Relaxed structures: In2TiO3

Films of In2TiO3 with (100) faces were cut to different thicknesses. Each has the bulk's composition, and bare surfaces. Indices refer to the conventional cell of the ordered crystal (Pnma). The in-plane lattice was held at the bulk's, and all atoms relaxed.

In2TiO3 (Pnma), relaxed in r2SCAN (VASP):
{"group": "Pnma", "cell": {"a": 12.17, "b": 3.669, "c": 9.575}, "sites": [["In", "4c", 0.0995, 0.25, 0.125], ["In", "4c", 0.1522, 0.25, 0.7501], ["O", "4c", 0.0485, 0.25, 0.4393], ["O", "4c", 0.1655, 0.75, 0.2761], ["O", "4c", 0.1996, 0.75, 0.5834], ["Ti", "4c", 0.0976, 0.75, 0.4492]]}

In2TiO3 (Pnma), relaxed in PBEsol (Quantum ESPRESSO):
{"group": "Pnma", "cell": {"a": 11.959, "b": 3.669, "c": 9.366}, "sites": [["In", "4c", 0.091, 0.25, 0.1174], ["In", "4c", 0.1546, 0.25, 0.7455], ["O", "4c", 0.0477, 0.25, 0.4363], ["O", "4c", 0.1605, 0.75, 0.2654], ["O", "4c", 0.2033, 0.75, 0.5766], ["Ti", "4c", 0.0964, 0.75, 0.4449]]}

The (100) surface of In2TiO3 (Pnma), 6.0 Å film, relaxed in r2SCAN (VASP):
12
Lattice="3.6678 0 0 0 9.5834 0 0 0 17.8642" pbc="T T F"
In 0.917 5.96 5.29
O 2.751 4.979 6.287
O 2.751 2.282 7.635
In 0.917 0.918 7.667
Ti 2.751 4.095 7.864
O 0.917 4.195 8.413
O 2.751 5.388 9.451
Ti 0.917 5.488 10
O 0.917 7.302 10.229
In 2.751 8.665 10.197
O 0.917 4.604 11.578
In 2.751 3.623 12.575

The (100) surface of In2TiO3 (Pnma), 6.0 Å film, relaxed in PBEsol (Quantum ESPRESSO):
12
Lattice="3.667 0 0 0 9.3685 0 0 0 17.8642" pbc="T T F"
In 0.917 6.312 5.754
O 2.75 5.046 6.331
O 2.75 2.249 7.548
In 0.917 0.895 7.688
Ti 2.75 4.052 7.832
O 0.917 4.15 8.367
O 2.75 5.218 9.497
Ti 0.917 5.317 10.032
In 2.75 8.474 10.177
O 0.917 7.119 10.316
O 0.917 4.322 11.533
In 2.75 3.056 12.11

The (100) surface of In2TiO3 (Pnma), 12.0 Å film, relaxed in r2SCAN (VASP):
24
Lattice="3.6678 0 0 0 9.5834 0 0 0 23.8452" pbc="T T F"
In 0.917 7.074 5.678
O 2.751 5.849 6.412
O 2.751 2.877 6.854
In 0.917 1.551 7.404
Ti 2.751 4.507 7.613
O 0.917 4.365 8.238
O 2.751 5.347 9.536
Ti 0.917 5.135 10.101
In 2.751 8.141 10.222
In 2.751 2.172 10.591
O 0.917 6.741 11.035
O 0.917 3.743 11.228
O 2.751 8.534 12.618
O 2.751 1.95 12.81
In 0.917 6.963 13.255
In 0.917 3.349 13.623
Ti 2.751 0.343 13.744
O 0.917 0.555 14.309
O 2.751 9.156 15.607
Ti 0.917 9.299 16.232
In 2.751 6.343 16.441
O 0.917 7.668 16.991
O 0.917 1.057 17.433
In 2.751 2.283 18.167

The (100) surface of In2TiO3 (Pnma), 12.0 Å film, relaxed in PBEsol (Quantum ESPRESSO):
24
Lattice="3.667 0 0 0 9.3685 0 0 0 23.8452" pbc="T T F"
In 0.917 6.942 6.133
O 2.75 5.551 6.42
O 2.75 2.575 7.074
Ti 2.75 4.27 7.679
In 0.917 1.359 7.814
O 0.917 4.2 8.29
O 2.75 5.241 9.517
Ti 0.917 5.097 10.084
In 2.75 8.166 10.084
In 2.75 2.233 10.755
O 0.917 6.77 10.877
O 0.917 3.807 11.318
O 2.75 8.492 12.527
O 2.75 2.086 12.968
In 0.917 6.917 13.09
Ti 2.75 0.413 13.761
In 0.917 3.481 13.761
O 0.917 0.556 14.328
O 2.75 8.884 15.555
In 2.75 6.043 16.032
Ti 0.917 8.954 16.166
O 0.917 7.259 16.771
O 0.917 0.867 17.425
In 2.75 2.258 17.712

The (100) surface of In2TiO3 (Pnma), 17.9 Å film, relaxed in r2SCAN (VASP):
36
Lattice="3.6678 0 0 0 9.5834 0 0 0 29.8261" pbc="T T F"
In 0.917 7.178 5.658
O 2.751 5.928 6.351
O 2.751 2.951 6.808
In 0.917 1.633 7.367
Ti 2.751 4.589 7.553
O 0.917 4.449 8.177
O 2.751 5.426 9.472
Ti 0.917 5.227 10.037
In 2.751 8.247 10.105
In 2.751 2.269 10.596
O 0.917 6.845 10.95
O 0.917 3.838 11.17
O 2.751 8.729 12.496
O 2.751 2.085 12.833
In 0.917 7.141 13.154
In 0.917 3.533 13.606
Ti 2.751 0.456 13.711
O 0.917 0.572 14.308
O 2.751 9.012 15.518
Ti 0.917 9.128 16.115
In 2.751 6.05 16.221
In 2.751 2.443 16.672
O 0.917 7.498 16.993
O 0.917 0.854 17.33
O 2.751 5.745 18.656
O 2.751 2.738 18.876
In 0.917 7.314 19.23
In 0.917 1.336 19.722
Ti 2.751 4.356 19.789
O 0.917 4.157 20.355
O 2.751 5.135 21.649
Ti 0.917 4.995 22.273
In 2.751 7.951 22.459
O 0.917 6.633 23.018
O 0.917 3.655 23.475
In 2.751 2.405 24.168

The (100) surface of In2TiO3 (Pnma), 17.9 Å film, relaxed in PBEsol (Quantum ESPRESSO):
36
Lattice="3.667 0 0 0 9.3685 0 0 0 29.8261" pbc="T T F"
In 0.917 7.056 6.195
O 2.75 5.653 6.431
O 2.75 2.67 7.076
Ti 2.75 4.365 7.682
In 0.917 1.452 7.812
O 0.917 4.296 8.293
O 2.75 5.33 9.521
In 2.75 8.256 10.045
Ti 0.917 5.19 10.088
In 2.75 2.335 10.766
O 0.917 6.868 10.873
O 0.917 3.898 11.318
O 2.75 8.656 12.474
O 2.75 2.193 12.987
In 0.917 7.064 13.077
Ti 2.75 0.516 13.758
In 0.917 3.58 13.796
O 0.917 0.598 14.343
O 2.75 8.77 15.483
In 2.75 5.789 16.03
Ti 0.917 8.853 16.068
In 2.75 2.304 16.749
O 0.917 7.176 16.84
O 0.917 0.713 17.352
O 2.75 5.471 18.508
O 2.75 2.501 18.953
In 0.917 7.034 19.06
Ti 2.75 4.178 19.738
In 0.917 1.112 19.781
O 0.917 4.038 20.305
O 2.75 5.072 21.533
In 2.75 7.917 22.014
Ti 0.917 5.004 22.144
O 0.917 6.698 22.75
O 0.917 3.716 23.395
In 2.75 2.312 23.631
